Relaxed structures: P-3m1 PdTe2(0001) on F-43m BAs(110)

7 cells of PdTe2(0001) on 6 of BAs(110), with [1-100] along [1-10]; the film is strained by +1.0% and −3.8% in the plane and +2.1% along its normal. The learned potential PET-MAD placed the film on the substrate, for up to three pairs of terminations. DFT then relaxed up to 6 Å on each side of the interface, with the rest of the substrate held and the rest of the film rigid, and the same atoms of each slab alone.

The interface (84 As, 84 B, 21 Pd and 42 Te atoms), relaxed in r2SCAN+rVV10:
231
Lattice="-6.7606 0 0 -3.3803 -14.3414 0 0 0 51.2" pbc="T T F"
As -6.764 -13.225 6.76
As -3.384 -13.225 6.76
As -6.764 -8.445 6.76
As -3.384 -8.445 6.76
As -6.764 -3.664 6.76
As -3.384 -3.664 6.76
B -8.454 -12.223 7.287
B -5.073 -12.223 7.287
B -8.454 -7.442 7.287
B -5.073 -7.442 7.287
B -5.073 -2.662 7.287
B -1.693 -2.662 7.287
As -8.451 -10.73 8.602
As -5.071 -10.73 8.602
B -6.762 -9.566 8.586
B -3.381 -9.566 8.586
As -5.071 -5.95 8.602
As -1.69 -5.95 8.602
B -6.762 -4.785 8.586
B -3.381 -4.785 8.586
As -5.071 -1.169 8.602
As -1.69 -1.169 8.602
B -3.381 -0.005 8.586
B -0.001 -0.005 8.586
As -6.758 -13.153 10.288
As -3.378 -13.153 10.288
B -8.448 -11.958 10.305
B -5.068 -11.958 10.305
As -6.758 -8.373 10.288
As -3.378 -8.373 10.288
B -8.448 -7.178 10.305
B -5.068 -7.178 10.305
As -6.758 -3.592 10.288
As -3.378 -3.592 10.288
B -5.068 -2.397 10.305
B -1.688 -2.397 10.305
As -8.451 -10.756 11.98
As -5.07 -10.756 11.98
B -6.761 -9.561 11.98
B -3.38 -9.561 11.98
As -5.07 -5.976 11.98
As -1.69 -5.976 11.98
B -6.761 -4.781 11.98
B -3.38 -4.781 11.98
As -5.07 -1.195 11.98
As -1.69 -1.195 11.98
B -3.38 0 11.98
B 0 0 11.98
As -6.761 -13.146 13.67
As -3.38 -13.146 13.67
B -8.451 -11.951 13.67
B -5.07 -11.951 13.67
As -6.761 -8.366 13.67
As -3.38 -8.366 13.67
B -5.07 -7.171 13.67
B -1.69 -7.171 13.67
As -6.761 -3.585 13.67
As -3.38 -3.585 13.67
B -5.07 -2.39 13.67
B -1.69 -2.39 13.67
As -8.451 -10.756 15.36
As -5.07 -10.756 15.36
B -6.761 -9.561 15.36
B -3.38 -9.561 15.36
As -5.07 -5.976 15.36
As -1.69 -5.976 15.36
B -6.761 -4.781 15.36
B -3.38 -4.781 15.36
As -5.07 -1.195 15.36
As -1.69 -1.195 15.36
B -3.38 0 15.36
B 0 0 15.36
As -6.761 -13.146 17.05
As -3.38 -13.146 17.05
B -8.451 -11.951 17.05
B -5.07 -11.951 17.05
As -6.761 -8.366 17.05
As -3.38 -8.366 17.05
B -5.07 -7.171 17.05
B -1.69 -7.171 17.05
As -6.761 -3.585 17.05
As -3.38 -3.585 17.05
B -5.07 -2.39 17.05
B -1.69 -2.39 17.05
As -8.451 -10.756 18.741
As -5.07 -10.756 18.741
B -6.761 -9.561 18.741
B -3.38 -9.561 18.741
As -5.07 -5.976 18.741
As -1.69 -5.976 18.741
B -6.761 -4.781 18.741
B -3.38 -4.781 18.741
As -5.07 -1.195 18.741
As -1.69 -1.195 18.741
B -3.38 0 18.741
B 0 0 18.741
As -6.761 -13.146 20.431
As -3.38 -13.146 20.431
B -8.451 -11.951 20.431
B -5.07 -11.951 20.431
As -6.761 -8.366 20.431
As -3.38 -8.366 20.431
B -5.07 -7.171 20.431
B -1.69 -7.171 20.431
As -6.761 -3.585 20.431
As -3.38 -3.585 20.431
B -5.07 -2.39 20.431
B -1.69 -2.39 20.431
As -8.451 -10.756 22.121
As -5.07 -10.756 22.121
B -6.761 -9.561 22.121
B -3.38 -9.561 22.121
As -5.07 -5.976 22.121
As -1.69 -5.976 22.121
B -6.761 -4.781 22.121
B -3.38 -4.781 22.121
As -5.07 -1.195 22.121
As -1.69 -1.195 22.121
B -3.38 0 22.121
B 0 0 22.121
As -6.761 -13.146 23.811
As -3.38 -13.146 23.811
B -8.451 -11.951 23.811
B -5.07 -11.951 23.811
As -6.761 -8.366 23.811
As -3.38 -8.366 23.811
B -5.07 -7.171 23.811
B -1.69 -7.171 23.811
As -6.761 -3.585 23.811
As -3.38 -3.585 23.811
B -5.07 -2.39 23.811
B -1.69 -2.39 23.811
B -10.135 -14.339 25.526
As -8.45 -10.768 25.517
As -5.062 -10.772 25.517
B -6.754 -9.561 25.537
B -3.378 -9.577 25.489
As -5.076 -5.973 25.49
As -1.677 -5.972 25.485
B -6.754 -4.779 25.513
B -3.376 -4.808 25.461
As -5.072 -1.188 25.483
As -1.676 -1.187 25.474
B -3.375 -0.006 25.499
As -3.381 -8.297 27.148
As -3.367 -3.577 27.08
B -5.042 -2.411 27.131
B -1.689 -2.412 27.108
As -6.752 -13.155 27.195
B -8.448 -11.996 27.198
B -5.06 -11.987 27.204
As -6.755 -8.339 27.242
B -8.445 -7.151 27.174
B -5.064 -7.134 27.194
As -6.748 -3.59 27.224
As -3.372 -13.199 27.289
B -3.392 -9.773 28.467
B -3.342 -4.67 28.778
As -4.963 -1.29 28.83
As -1.744 -1.286 28.796
As -8.457 -10.767 28.876
As -5.074 -10.788 28.916
B -6.758 -9.575 28.906
As -4.99 -5.956 28.903
As -1.729 -5.96 28.852
B -6.741 -4.871 28.899
B -6.735 -0.26 28.943
B -3.343 0 28.872
Te -3.237 -3.104 30.536
Te -6.702 -13.038 30.801
Te -6.747 -8.626 31.066
Te -6.74 -4.347 31.158
Te -3.3 -6.707 31.289
Te -6.693 -0.213 31.28
Te -3.265 -10.679 31.421
Pd -4.415 -4.561 32.519
Pd -1.051 -2.374 32.506
Pd -4.482 -12.689 32.645
Pd -7.782 -6.45 32.625
Pd -4.419 -0.352 32.578
Pd -7.792 -10.531 32.744
Pd -4.471 -8.647 32.667
Te -2.199 -0.464 33.945
Te -2.145 -4.365 33.971
Te -5.386 -2.419 33.95
Te -8.891 -12.522 34.093
Te -5.532 -10.707 34.062
Te -2.172 -8.395 34.081
Te -5.498 -6.563 34.056
Te -6.621 -12.679 36.43
Te -3.241 -10.63 36.43
Te -6.621 -8.581 36.43
Te -3.241 -6.533 36.43
Te -6.621 -4.484 36.43
Te -3.241 -2.435 36.43
Te -6.621 -0.386 36.43
Pd -4.332 -12.676 37.832
Pd -7.712 -10.628 37.832
Pd -4.332 -8.579 37.832
Pd -7.712 -6.53 37.832
Pd -4.332 -4.481 37.832
Pd -0.952 -2.433 37.832
Pd -4.332 -0.384 37.832
Te -8.803 -12.675 39.234
Te -5.423 -10.626 39.234
Te -2.043 -8.578 39.234
Te -5.423 -6.529 39.234
Te -2.042 -4.48 39.234
Te -5.423 -2.431 39.234
Te -2.042 -0.383 39.234
Te -6.487 -12.676 41.721
Te -3.107 -10.627 41.721
Te -6.487 -8.579 41.721
Te -3.107 -6.53 41.721
Te -6.487 -4.481 41.721
Te -3.107 -2.432 41.721
Te -6.487 -0.384 41.721
Pd -4.191 -12.675 43.1
Pd -7.571 -10.627 43.1
Pd -4.191 -8.578 43.1
Pd -7.571 -6.529 43.1
Pd -4.191 -4.48 43.1
Pd -0.811 -2.432 43.1
Pd -4.191 -0.383 43.1
Te -8.653 -12.675 44.504
Te -5.273 -10.626 44.504
Te -8.653 -8.578 44.504
Te -5.273 -6.529 44.504
Te -1.893 -4.48 44.504
Te -5.273 -2.431 44.504
Te -1.893 -0.383 44.504

The strained slab of P-3m1 PdTe2(0001) alone (21 Pd and 42 Te atoms), relaxed in r2SCAN+rVV10:
63
Lattice="-6.7606 0 0 -3.3803 -14.3414 0 0 0 26.88" pbc="T T F"
Te -6.671 -12.746 6.769
Te -3.29 -10.697 6.77
Te -6.671 -8.647 6.77
Te -3.29 -6.598 6.769
Te -6.671 -4.55 6.769
Te -3.29 -2.502 6.77
Te -6.671 -0.454 6.77
Pd -4.375 -12.746 8.174
Pd -7.754 -10.697 8.175
Pd -4.375 -8.648 8.174
Pd -7.754 -6.599 8.174
Pd -4.373 -4.551 8.174
Pd -0.994 -2.502 8.174
Pd -4.374 -0.453 8.174
Te -8.84 -12.746 9.551
Te -5.462 -10.697 9.55
Te -2.079 -8.648 9.551
Te -5.46 -6.6 9.551
Te -2.079 -4.551 9.552
Te -5.46 -2.502 9.551
Te -2.08 -0.454 9.552
Te -6.519 -12.739 12.037
Te -3.139 -10.69 12.037
Te -6.519 -8.642 12.037
Te -3.139 -6.593 12.037
Te -6.519 -4.544 12.037
Te -3.139 -2.495 12.037
Te -6.519 -0.447 12.037
Pd -4.23 -12.737 13.439
Pd -7.61 -10.688 13.439
Pd -4.23 -8.639 13.439
Pd -7.61 -6.59 13.439
Pd -4.23 -4.542 13.439
Pd -0.849 -2.493 13.439
Pd -4.23 -0.444 13.439
Te -8.701 -12.736 14.841
Te -5.32 -10.687 14.841
Te -8.701 -8.638 14.841
Te -5.32 -6.589 14.841
Te -1.94 -4.54 14.841
Te -5.32 -2.492 14.841
Te -1.94 -0.443 14.841
Te -6.385 -12.737 17.329
Te -3.005 -10.688 17.329
Te -6.385 -8.639 17.329
Te -3.005 -6.59 17.329
Te -6.385 -4.541 17.329
Te -3.005 -2.493 17.329
Te -6.385 -0.444 17.329
Pd -4.089 -12.736 18.707
Pd -7.469 -10.687 18.707
Pd -4.089 -8.638 18.707
Pd -7.469 -6.589 18.707
Pd -4.089 -4.541 18.707
Pd -0.708 -2.492 18.707
Pd -4.089 -0.443 18.707
Te -8.551 -12.736 20.111
Te -5.17 -10.687 20.111
Te -8.551 -8.638 20.111
Te -5.17 -6.589 20.111
Te -1.79 -4.54 20.111
Te -5.17 -2.492 20.111
Te -1.79 -0.443 20.111
